Relaxed surfaces of CsGe2Al7Si9Th6 (Amm2)

Miller indices refer to the conventional cell with roughly a = 4.2 Å, b = 4.2 Å, c = 61.3 Å. A slab's termination, or an adsorbate's site, needn't be the most stable one. Unless it was free, the lattice is the bulk crystal's, which may come from another functional.

A (100) slab with Al11Cs6Ge2Si15Th4 beyond the crystal's formula (Al18Cs7Ge4Si24Th10), relaxed in r2SCAN:
63
Lattice="4.1755 0 0 2.0877 31.398 0 0 0 24.7229" pbc="T T F"
Cs 2.088 13.795 7.225
Cs 4.175 17.632 7.206
Cs 2.088 0.007 8.042
Al 4.175 4.039 8.146
Al 2.088 27.381 8.147
Si 2.088 5.366 8.152
Al 4.175 8.941 8.225
Al 2.088 22.48 8.213
Si 4.175 26.054 8.158
Si 2.088 7.697 8.289
Si 4.175 11.348 8.299
Si 2.088 20.072 8.314
Si 4.175 23.723 8.289
Ge 4.175 2.348 10.114
Ge 2.088 29.073 10.117
Si 4.175 15.018 10.201
Al 2.088 16.293 10.164
Al 2.088 3.814 10.275
Th 2.088 10.3 10.349
Si 4.175 12.632 10.274
Si 2.088 18.761 10.277
Th 4.175 21.125 10.347
Al 4.175 27.604 10.277
Th 4.175 6.534 10.412
Th 2.088 24.884 10.414
Cs 2.088 0.009 12.361
Al 4.175 3.703 12.361
Si 2.088 5.252 12.361
Si 2.088 7.788 12.361
Al 4.175 9.002 12.361
Si 4.175 11.471 12.361
Th 2.088 13.794 12.361
Th 4.175 17.578 12.361
Si 2.088 19.938 12.361
Al 2.088 22.409 12.361
Si 4.175 23.628 12.361
Si 4.175 26.163 12.361
Al 2.088 27.713 12.361
Th 4.175 6.534 14.311
Th 2.088 24.884 14.309
Al 2.088 3.814 14.448
Th 2.088 10.3 14.374
Si 4.175 12.632 14.449
Si 2.088 18.761 14.446
Th 4.175 21.125 14.376
Al 4.175 27.604 14.446
Si 4.175 15.018 14.522
Ge 4.175 2.348 14.609
Al 2.088 16.293 14.559
Ge 2.088 29.073 14.605
Si 2.088 7.697 16.434
Si 4.175 11.348 16.424
Si 2.088 20.072 16.409
Si 4.175 23.723 16.434
Al 4.175 8.941 16.498
Al 2.088 22.48 16.509
Al 4.175 4.039 16.577
Si 2.088 5.366 16.571
Si 4.175 26.054 16.564
Al 2.088 27.381 16.575
Cs 2.088 0.007 16.681
Cs 2.088 13.795 17.498
Cs 4.175 17.632 17.517

A (100) slab with Al2CsSi4Th2 beyond the crystal's formula (Al23Cs4Ge6Si31Th20), relaxed in r2SCAN:
84
Lattice="4.1755 0 0 2.0877 31.398 0 0 0 33.0658" pbc="T T F"
Al 2.088 16.283 8.522
Si 4.175 15.039 8.715
Th 4.175 17.761 10.318
Si 2.088 20.025 10.325
Al 2.088 22.504 10.255
Cs 4.175 31.379 10.317
Al 4.175 8.942 10.37
Th 2.088 13.682 10.436
Si 4.175 11.442 10.492
Si 4.175 23.746 10.549
Si 2.088 7.699 10.589
Ge 4.175 2.628 12.021
Ge 2.088 28.726 12.018
Al 2.088 3.913 12.249
Al 2.088 16.35 12.277
Al 4.175 27.464 12.291
Th 4.175 6.442 12.391
Si 4.175 15.095 12.419
Si 2.088 18.826 12.385
Th 4.175 21.191 12.386
Th 2.088 24.925 12.397
Th 2.088 10.249 12.477
Si 4.175 12.627 12.561
Al 4.175 3.661 14.331
Al 2.088 27.7 14.344
Cs 4.175 31.377 14.343
Si 2.088 5.227 14.443
Al 4.175 8.841 14.439
Th 4.175 17.632 14.424
Si 2.088 20.03 14.445
Al 2.088 22.501 14.425
Si 2.088 7.614 14.493
Si 4.175 11.316 14.542
Th 2.088 13.867 14.494
Si 4.175 23.728 14.484
Si 4.175 26.127 14.453
Ge 4.175 2.323 16.533
Al 2.088 3.763 16.533
Th 4.175 6.36 16.533
Th 2.088 10.114 16.533
Si 4.175 12.64 16.533
Si 4.175 15.153 16.533
Al 2.088 16.404 16.533
Si 2.088 18.845 16.533
Th 4.175 21.248 16.533
Th 2.088 24.974 16.533
Al 4.175 27.6 16.533
Ge 2.088 29.048 16.533
Si 4.175 11.316 18.524
Si 2.088 5.227 18.623
Si 2.088 7.614 18.573
Al 4.175 8.841 18.627
Th 2.088 13.867 18.572
Th 4.175 17.632 18.642
Si 2.088 20.03 18.621
Al 2.088 22.501 18.641
Si 4.175 23.728 18.582
Si 4.175 26.127 18.613
Al 4.175 3.661 18.735
Al 2.088 27.7 18.722
Cs 4.175 31.377 18.723
Si 4.175 12.627 20.504
Th 2.088 10.249 20.589
Si 4.175 15.095 20.647
Th 4.175 6.442 20.675
Si 2.088 18.826 20.68
Th 4.175 21.191 20.68
Th 2.088 24.925 20.669
Al 2.088 3.913 20.817
Al 2.088 16.35 20.788
Al 4.175 27.464 20.775
Ge 4.175 2.628 21.045
Ge 2.088 28.726 21.048
Si 2.088 7.699 22.477
Si 4.175 23.746 22.516
Si 4.175 11.442 22.574
Th 2.088 13.682 22.63
Al 4.175 8.942 22.696
Th 4.175 17.761 22.748
Si 2.088 20.025 22.741
Cs 4.175 31.379 22.749
Al 2.088 22.504 22.81
Si 4.175 15.039 24.351
Al 2.088 16.283 24.544

A (100) slab with Al4CsSi6Th2 beyond the crystal's formula (Al18Cs3Ge4Si24Th14), relaxed in r2SCAN:
63
Lattice="4.1755 0 0 2.0877 31.398 0 0 0 28.8943" pbc="T T F"
Al 2.088 16.313 8.533
Si 4.175 15.074 8.727
Al 2.088 22.492 10.209
Si 4.175 26.075 10.24
Al 2.088 27.416 10.2
Cs 4.175 31.381 10.222
Al 4.175 8.879 10.286
Th 4.175 17.79 10.323
Si 4.175 11.385 10.404
Th 2.088 13.648 10.39
Si 2.088 20.047 10.352
Si 4.175 23.733 10.361
Si 2.088 7.626 10.539
Ge 4.175 2.654 12.097
Al 2.088 16.33 12.232
Ge 2.088 29.074 12.217
Al 2.088 3.92 12.294
Th 4.175 6.445 12.409
Th 2.088 10.195 12.396
Si 4.175 15.062 12.362
Si 2.088 18.804 12.403
Th 4.175 21.179 12.416
Al 4.175 27.609 12.353
Si 4.175 12.578 12.471
Th 2.088 24.896 12.484
Cs 2.088 0.109 14.447
Al 4.175 3.657 14.447
Si 2.088 5.284 14.447
Si 2.088 7.641 14.447
Al 4.175 8.87 14.447
Si 4.175 11.316 14.447
Th 2.088 13.869 14.447
Th 4.175 17.532 14.447
Si 2.088 20.002 14.447
Al 2.088 22.453 14.447
Si 4.175 23.661 14.447
Si 4.175 26.171 14.447
Al 2.088 27.719 14.447
Si 4.175 12.578 16.424
Th 2.088 24.896 16.41
Th 4.175 6.445 16.485
Th 2.088 10.195 16.499
Si 4.175 15.062 16.533
Si 2.088 18.804 16.491
Th 4.175 21.179 16.478
Al 4.175 27.609 16.541
Al 2.088 3.92 16.6
Al 2.088 16.33 16.663
Ge 2.088 29.074 16.678
Ge 4.175 2.654 16.798
Si 2.088 7.626 18.355
Si 4.175 11.385 18.49
Th 2.088 13.648 18.504
Si 2.088 20.047 18.542
Si 4.175 23.733 18.533
Al 4.175 8.879 18.608
Th 4.175 17.79 18.572
Al 2.088 22.492 18.685
Si 4.175 26.075 18.654
Al 2.088 27.416 18.694
Cs 4.175 31.381 18.672
Si 4.175 15.074 20.167
Al 2.088 16.313 20.361

A (100) slab with Al10Cs3Ge4Si8Th2 beyond the crystal's formula (Al24Cs5Ge8Si26Th14), relaxed in r2SCAN:
77
Lattice="4.1755 0 0 2.0877 31.398 0 0 0 33.0658" pbc="T T F"
Cs 2.088 0 8.346
Ge 4.175 2.537 10.097
Ge 2.088 28.858 10.102
Al 2.088 3.804 10.336
Al 4.175 27.591 10.342
Al 2.088 16.312 10.601
Si 4.175 15.066 10.785
Al 2.088 22.445 12.236
Cs 2.088 0 12.323
Al 4.175 3.889 12.275
Si 2.088 5.408 12.3
Al 4.175 8.967 12.287
Si 4.175 25.995 12.313
Al 2.088 27.51 12.283
Si 2.088 7.748 12.405
Th 4.175 17.766 12.413
Si 2.088 20.018 12.429
Si 4.175 23.656 12.416
Si 4.175 11.415 12.475
Th 2.088 13.669 12.474
Al 2.088 16.338 14.328
Ge 4.175 2.408 14.403
Al 2.088 3.841 14.393
Si 4.175 15.075 14.448
Al 4.175 27.558 14.409
Ge 2.088 28.995 14.406
Th 4.175 6.49 14.494
Th 2.088 10.213 14.5
Si 4.175 12.591 14.548
Si 2.088 18.813 14.494
Th 4.175 21.195 14.494
Th 2.088 24.899 14.508
Cs 2.088 0.001 16.533
Al 4.175 3.771 16.533
Si 2.088 5.308 16.533
Si 2.088 7.703 16.533
Al 4.175 8.906 16.533
Si 4.175 11.337 16.533
Th 2.088 13.869 16.533
Th 4.175 17.535 16.533
Si 2.088 20.016 16.533
Al 2.088 22.465 16.533
Si 4.175 23.666 16.533
Si 4.175 26.081 16.533
Al 2.088 27.625 16.533
Si 4.175 12.591 18.518
Th 4.175 6.49 18.572
Th 2.088 10.213 18.566
Si 4.175 15.075 18.618
Si 2.088 18.813 18.572
Th 4.175 21.195 18.572
Th 2.088 24.899 18.558
Ge 4.175 2.408 18.663
Al 2.088 3.841 18.673
Al 2.088 16.338 18.738
Al 4.175 27.558 18.657
Ge 2.088 28.995 18.66
Si 4.175 11.415 20.591
Th 2.088 13.669 20.591
Si 2.088 20.018 20.637
Si 4.175 23.656 20.649
Cs 2.088 0 20.743
Si 2.088 7.748 20.661
Th 4.175 17.766 20.653
Al 4.175 3.889 20.791
Si 2.088 5.408 20.765
Al 4.175 8.967 20.778
Al 2.088 22.445 20.83
Si 4.175 25.995 20.753
Al 2.088 27.51 20.782
Si 4.175 15.066 22.281
Al 2.088 16.312 22.465
Al 2.088 3.804 22.73
Al 4.175 27.591 22.724
Ge 4.175 2.537 22.969
Ge 2.088 28.858 22.964
Cs 2.088 0 24.72

A (100) slab with Al6CsSi8Th2 beyond the crystal's formula (Al20Cs3Ge4Si26Th14), relaxed in r2SCAN:
67
Lattice="4.1755 0 0 2.0877 31.398 0 0 0 28.8943" pbc="T T F"
Al 2.088 16.314 8.525
Si 4.175 15.07 8.715
Cs 2.088 0.01 10.093
Al 4.175 4.016 10.184
Si 2.088 5.357 10.225
Al 4.175 8.935 10.239
Al 2.088 22.484 10.207
Si 4.175 26.056 10.23
Al 2.088 27.388 10.197
Si 2.088 7.695 10.345
Th 4.175 17.78 10.326
Si 2.088 20.042 10.35
Si 4.175 11.396 10.39
Th 2.088 13.659 10.39
Si 4.175 23.718 10.355
Ge 4.175 2.356 12.19
Al 2.088 16.338 12.239
Ge 2.088 29.057 12.192
Al 2.088 3.816 12.34
Al 4.175 27.594 12.348
Th 2.088 10.23 12.418
Si 4.175 15.076 12.364
Si 2.088 18.811 12.402
Th 4.175 21.181 12.417
Th 4.175 6.509 12.468
Si 4.175 12.595 12.454
Th 2.088 24.892 12.482
Cs 2.088 0.011 14.447
Al 4.175 3.696 14.447
Si 2.088 5.242 14.447
Si 2.088 7.719 14.447
Al 4.175 8.928 14.447
Si 4.175 11.355 14.447
Th 2.088 13.86 14.447
Th 4.175 17.55 14.447
Si 2.088 20.008 14.447
Al 2.088 22.453 14.447
Si 4.175 23.658 14.447
Si 4.175 26.163 14.447
Al 2.088 27.715 14.447
Th 4.175 6.509 16.426
Si 4.175 12.595 16.441
Th 2.088 24.892 16.412
Th 2.088 10.23 16.476
Si 4.175 15.076 16.53
Si 2.088 18.811 16.492
Th 4.175 21.181 16.477
Al 4.175 27.594 16.547
Al 2.088 3.816 16.554
Ge 4.175 2.356 16.704
Al 2.088 16.338 16.656
Ge 2.088 29.057 16.703
Si 2.088 7.695 18.55
Si 4.175 11.396 18.505
Th 2.088 13.659 18.505
Si 2.088 20.042 18.545
Si 4.175 23.718 18.539
Th 4.175 17.78 18.568
Al 4.175 4.016 18.711
Si 2.088 5.357 18.669
Al 4.175 8.935 18.655
Al 2.088 22.484 18.687
Si 4.175 26.056 18.664
Al 2.088 27.388 18.697
Cs 2.088 0.01 18.801
Si 4.175 15.07 20.18
Al 2.088 16.314 20.369

A (100) slab with Al4CsSi8Th4 beyond the crystal's formula (Al18Cs3Ge4Si26Th16), relaxed in r2SCAN:
67
Lattice="4.1755 0 0 2.0877 31.398 0 0 0 28.8943" pbc="T T F"
Al 2.088 16.323 8.163
Si 2.088 18.839 8.164
Th 4.175 20.957 8.385
Si 4.175 15.104 8.467
Al 2.088 22.504 10.005
Si 4.175 26.036 10.246
Al 4.175 8.974 10.259
Th 2.088 13.799 10.304
Th 4.175 17.637 10.293
Si 2.088 20.033 10.286
Al 2.088 27.366 10.292
Cs 4.175 31.369 10.288
Si 4.175 11.489 10.354
Si 4.175 23.647 10.363
Si 2.088 7.727 10.528
Ge 4.175 2.731 12.093
Al 2.088 3.995 12.308
Al 2.088 16.294 12.317
Si 2.088 18.757 12.303
Ge 2.088 29.063 12.271
Th 4.175 6.542 12.411
Th 2.088 10.28 12.393
Si 4.175 12.627 12.423
Si 4.175 15.033 12.359
Th 4.175 21.092 12.369
Al 4.175 27.565 12.385
Th 2.088 24.753 12.486
Cs 2.088 0.155 14.447
Al 4.175 3.73 14.447
Si 2.088 5.363 14.447
Si 2.088 7.734 14.447
Al 4.175 8.966 14.447
Si 4.175 11.411 14.447
Th 2.088 13.848 14.447
Th 4.175 17.548 14.447
Si 2.088 19.862 14.447
Al 2.088 22.316 14.447
Si 4.175 23.552 14.447
Si 4.175 26.081 14.447
Al 2.088 27.641 14.447
Th 2.088 24.753 16.408
Th 4.175 6.542 16.483
Th 2.088 10.28 16.501
Si 4.175 12.627 16.471
Si 4.175 15.033 16.536
Th 4.175 21.092 16.525
Al 4.175 27.565 16.51
Al 2.088 3.995 16.586
Al 2.088 16.294 16.577
Si 2.088 18.757 16.592
Ge 2.088 29.063 16.623
Ge 4.175 2.731 16.801
Si 2.088 7.727 18.366
Si 4.175 11.489 18.54
Si 4.175 23.647 18.531
Al 4.175 8.974 18.636
Th 2.088 13.799 18.591
Th 4.175 17.637 18.601
Si 2.088 20.033 18.608
Si 4.175 26.036 18.649
Al 2.088 27.366 18.603
Cs 4.175 31.369 18.607
Al 2.088 22.504 18.889
Si 4.175 15.104 20.427
Th 4.175 20.957 20.509
Al 2.088 16.323 20.732
Si 2.088 18.839 20.73

A (100) slab with Al11Cs2Ge14Si3Th8 beyond the crystal's formula (Al18Cs3Ge16Si12Th14), relaxed in r2SCAN:
63
Lattice="4.1755 0 0 2.0877 31.398 0 0 0 24.7229" pbc="T T F"
Cs 2.088 0.005 8.046
Al 4.175 8.989 8.016
Al 2.088 22.419 7.989
Ge 4.175 26.118 8.04
Ge 2.088 5.281 8.053
Ge 4.175 11.462 8.13
Ge 2.088 19.959 8.086
Al 4.175 3.934 8.176
Ge 2.088 7.741 8.22
Ge 4.175 23.661 8.241
Al 2.088 27.462 8.167
Th 4.175 17.726 8.453
Th 2.088 13.693 8.552
Ge 4.175 2.307 10.174
Al 2.088 16.346 10.246
Ge 2.088 29.087 10.168
Al 2.088 3.798 10.291
Th 2.088 10.258 10.338
Si 4.175 12.631 10.335
Si 4.175 15.12 10.295
Si 2.088 18.789 10.293
Th 4.175 21.152 10.337
Al 4.175 27.597 10.284
Th 4.175 6.555 10.382
Th 2.088 24.852 10.387
Cs 2.088 -0.002 12.361
Al 4.175 3.728 12.361
Si 2.088 5.274 12.361
Si 2.088 7.752 12.361
Al 4.175 8.969 12.361
Si 4.175 11.396 12.361
Th 2.088 13.866 12.361
Th 4.175 17.6 12.361
Si 2.088 19.995 12.361
Al 2.088 22.431 12.361
Si 4.175 23.649 12.361
Si 4.175 26.129 12.361
Al 2.088 27.677 12.361
Th 4.175 6.555 14.341
Th 2.088 24.852 14.336
Al 2.088 3.798 14.432
Th 2.088 10.258 14.385
Si 4.175 12.631 14.388
Si 4.175 15.12 14.428
Si 2.088 18.789 14.43
Th 4.175 21.152 14.386
Al 4.175 27.597 14.438
Ge 4.175 2.307 14.549
Al 2.088 16.346 14.476
Ge 2.088 29.087 14.555
Th 2.088 13.693 16.171
Th 4.175 17.726 16.27
Al 4.175 3.934 16.547
Ge 2.088 7.741 16.503
Ge 4.175 23.661 16.482
Ge 4.175 11.462 16.593
Ge 2.088 19.959 16.637
Al 2.088 27.462 16.556
Cs 2.088 0.005 16.677
Ge 2.088 5.281 16.67
Al 4.175 8.989 16.706
Al 2.088 22.419 16.734
Ge 4.175 26.118 16.683

A (100) slab with Al2CsSi4Th2 beyond the crystal's formula (Al23Cs4Ge6Si31Th20), relaxed in r2SCAN:
84
Lattice="4.1755 0 0 2.0877 31.398 0 0 0 28.8943" pbc="T T F"
Al 4.175 8.975 8.112
Si 2.088 19.948 8.122
Al 2.088 22.408 8.086
Cs 2.088 0.036 8.155
Si 4.175 11.475 8.15
Si 4.175 25.991 8.246
Al 2.088 27.303 8.213
Si 4.175 23.651 8.331
Si 2.088 7.728 8.437
Th 4.175 17.741 8.396
Th 2.088 13.67 8.455
Ge 4.175 2.766 9.907
Ge 2.088 29.058 10.109
Al 2.088 4.027 10.179
Si 4.175 15.068 10.248
Al 2.088 16.31 10.194
Si 2.088 18.775 10.227
Th 4.175 6.574 10.305
Th 2.088 10.274 10.271
Si 4.175 12.613 10.268
Th 4.175 21.119 10.312
Al 4.175 27.584 10.336
Th 2.088 24.782 10.483
Al 4.175 3.794 12.237
Cs 2.088 0.132 12.272
Si 2.088 5.36 12.347
Al 4.175 8.989 12.35
Si 4.175 11.437 12.325
Th 2.088 13.816 12.306
Th 4.175 17.533 12.313
Si 2.088 19.881 12.325
Al 2.088 27.673 12.343
Si 2.088 7.753 12.403
Al 2.088 22.322 12.419
Si 4.175 26.127 12.41
Si 4.175 23.557 12.45
Ge 4.175 2.469 14.447
Al 2.088 3.906 14.447
Th 4.175 6.517 14.447
Th 2.088 10.296 14.447
Si 4.175 12.614 14.447
Si 4.175 15.022 14.447
Al 2.088 16.268 14.447
Si 2.088 18.682 14.447
Th 4.175 20.961 14.447
Th 2.088 24.809 14.447
Al 4.175 27.686 14.447
Ge 2.088 29.151 14.447
Si 4.175 23.557 16.444
Si 2.088 5.36 16.547
Si 2.088 7.753 16.491
Al 4.175 8.989 16.545
Al 2.088 22.322 16.476
Si 4.175 26.127 16.484
Cs 2.088 0.132 16.622
Si 4.175 11.437 16.569
Th 2.088 13.816 16.588
Th 4.175 17.533 16.581
Si 2.088 19.881 16.57
Al 2.088 27.673 16.551
Al 4.175 3.794 16.657
Th 2.088 24.782 18.411
Th 4.175 6.574 18.589
Th 2.088 10.274 18.623
Si 4.175 12.613 18.626
Si 4.175 15.068 18.646
Th 4.175 21.119 18.582
Al 4.175 27.584 18.558
Al 2.088 4.027 18.715
Al 2.088 16.31 18.7
Si 2.088 18.775 18.667
Ge 2.088 29.058 18.786
Ge 4.175 2.766 18.987
Th 2.088 13.67 20.439
Si 2.088 7.728 20.457
Th 4.175 17.741 20.498
Si 4.175 23.651 20.563
Si 4.175 25.991 20.649
Cs 2.088 0.036 20.74
Si 4.175 11.475 20.744
Al 2.088 27.303 20.681
Al 4.175 8.975 20.783
Si 2.088 19.948 20.772
Al 2.088 22.408 20.809

A (100) slab with CsSi2Th2 beyond the crystal's formula (Al21Cs4Ge6Si29Th20), relaxed in r2SCAN:
80
Lattice="4.1755 0 0 2.0877 31.398 0 0 0 28.8943" pbc="T T F"
Si 2.088 19.94 8.13
Al 2.088 22.445 8.111
Al 4.175 8.968 8.191
Si 4.175 11.476 8.293
Cs 4.175 31.379 8.266
Th 4.175 17.73 8.411
Si 4.175 23.696 8.428
Si 2.088 7.718 8.474
Th 2.088 13.666 8.568
Ge 4.175 2.671 9.933
Ge 2.088 28.689 9.937
Al 2.088 3.95 10.177
Al 2.088 16.345 10.243
Si 2.088 18.802 10.239
Al 4.175 27.421 10.198
Th 4.175 6.501 10.302
Th 2.088 10.255 10.342
Si 4.175 15.113 10.325
Th 4.175 21.147 10.253
Th 2.088 24.871 10.29
Si 4.175 12.637 10.405
Al 4.175 3.711 12.247
Th 4.175 17.643 12.33
Si 2.088 19.993 12.31
Al 2.088 22.448 12.325
Al 2.088 27.654 12.257
Cs 4.175 31.381 12.28
Si 2.088 5.283 12.355
Si 2.088 7.675 12.406
Al 4.175 8.907 12.354
Si 4.175 11.37 12.411
Th 2.088 13.871 12.389
Si 4.175 23.685 12.378
Si 4.175 26.077 12.363
Ge 4.175 2.371 14.447
Al 2.088 3.816 14.447
Th 4.175 6.437 14.447
Th 2.088 10.202 14.447
Si 4.175 12.67 14.447
Si 4.175 15.156 14.447
Al 2.088 16.414 14.447
Si 2.088 18.86 14.447
Th 4.175 21.191 14.447
Th 2.088 24.907 14.447
Al 4.175 27.551 14.447
Ge 2.088 29.005 14.447
Si 2.088 5.283 16.54
Si 2.088 7.675 16.488
Al 4.175 8.907 16.54
Si 4.175 11.37 16.483
Th 2.088 13.871 16.506
Si 4.175 23.685 16.516
Si 4.175 26.077 16.531
Al 4.175 3.711 16.647
Th 4.175 17.643 16.565
Si 2.088 19.993 16.584
Al 2.088 22.448 16.569
Al 2.088 27.654 16.638
Cs 4.175 31.381 16.615
Si 4.175 12.637 18.489
Th 4.175 6.501 18.593
Th 2.088 10.255 18.552
Si 4.175 15.113 18.569
Th 4.175 21.147 18.641
Th 2.088 24.871 18.604
Al 2.088 3.95 18.718
Al 2.088 16.345 18.652
Si 2.088 18.802 18.656
Al 4.175 27.421 18.696
Ge 4.175 2.671 18.961
Ge 2.088 28.689 18.957
Th 2.088 13.666 20.326
Si 2.088 7.718 20.421
Th 4.175 17.73 20.483
Si 4.175 23.696 20.466
Si 4.175 11.476 20.602
Cs 4.175 31.379 20.628
Al 4.175 8.968 20.703
Si 2.088 19.94 20.764
Al 2.088 22.445 20.783

A (100) slab with Al6CsSi10Th4 beyond the crystal's formula (Al20Cs3Ge4Si28Th16), relaxed in r2SCAN:
71
Lattice="4.1755 0 0 2.0877 31.398 0 0 0 28.8943" pbc="T T F"
Al 2.088 16.321 8.158
Si 2.088 18.832 8.163
Th 4.175 20.949 8.381
Si 4.175 15.103 8.472
Al 2.088 22.49 10.006
Al 4.175 4.099 10.221
Si 2.088 5.433 10.235
Al 4.175 9.019 10.213
Si 4.175 26.009 10.229
Cs 4.175 31.384 10.174
Si 2.088 7.775 10.343
Si 4.175 11.49 10.323
Th 2.088 13.799 10.307
Th 4.175 17.63 10.298
Si 2.088 20.025 10.288
Al 2.088 27.333 10.275
Si 4.175 23.631 10.358
Ge 4.175 2.41 12.194
Ge 2.088 29.031 12.24
Al 2.088 16.291 12.327
Si 2.088 18.753 12.306
Al 2.088 3.878 12.354
Th 2.088 10.309 12.411
Si 4.175 12.634 12.39
Si 4.175 15.033 12.364
Th 4.175 21.088 12.372
Al 4.175 27.539 12.373
Th 4.175 6.607 12.478
Th 2.088 24.748 12.485
Cs 2.088 0.023 14.447
Al 4.175 3.759 14.447
Si 2.088 5.31 14.447
Si 2.088 7.823 14.447
Al 4.175 9.027 14.447
Si 4.175 11.45 14.447
Th 2.088 13.826 14.447
Th 4.175 17.571 14.447
Si 2.088 19.865 14.447
Al 2.088 22.316 14.447
Si 4.175 23.549 14.447
Si 4.175 26.07 14.447
Al 2.088 27.633 14.447
Th 4.175 6.607 16.417
Th 2.088 24.748 16.409
Al 2.088 3.878 16.54
Th 2.088 10.309 16.483
Si 4.175 12.634 16.504
Si 4.175 15.033 16.53
Th 4.175 21.088 16.523
Al 4.175 27.539 16.521
Al 2.088 16.291 16.568
Si 2.088 18.753 16.588
Ge 4.175 2.41 16.701
Ge 2.088 29.031 16.654
Si 4.175 23.631 18.537
Si 2.088 7.775 18.551
Si 4.175 11.49 18.571
Th 2.088 13.799 18.587
Th 4.175 17.63 18.596
Si 2.088 20.025 18.607
Al 2.088 27.333 18.619
Al 4.175 4.099 18.674
Si 2.088 5.433 18.659
Al 4.175 9.019 18.682
Si 4.175 26.009 18.665
Cs 4.175 31.384 18.72
Al 2.088 22.49 18.888
Si 4.175 15.103 20.422
Th 4.175 20.949 20.513
Al 2.088 16.321 20.736
Si 2.088 18.832 20.731
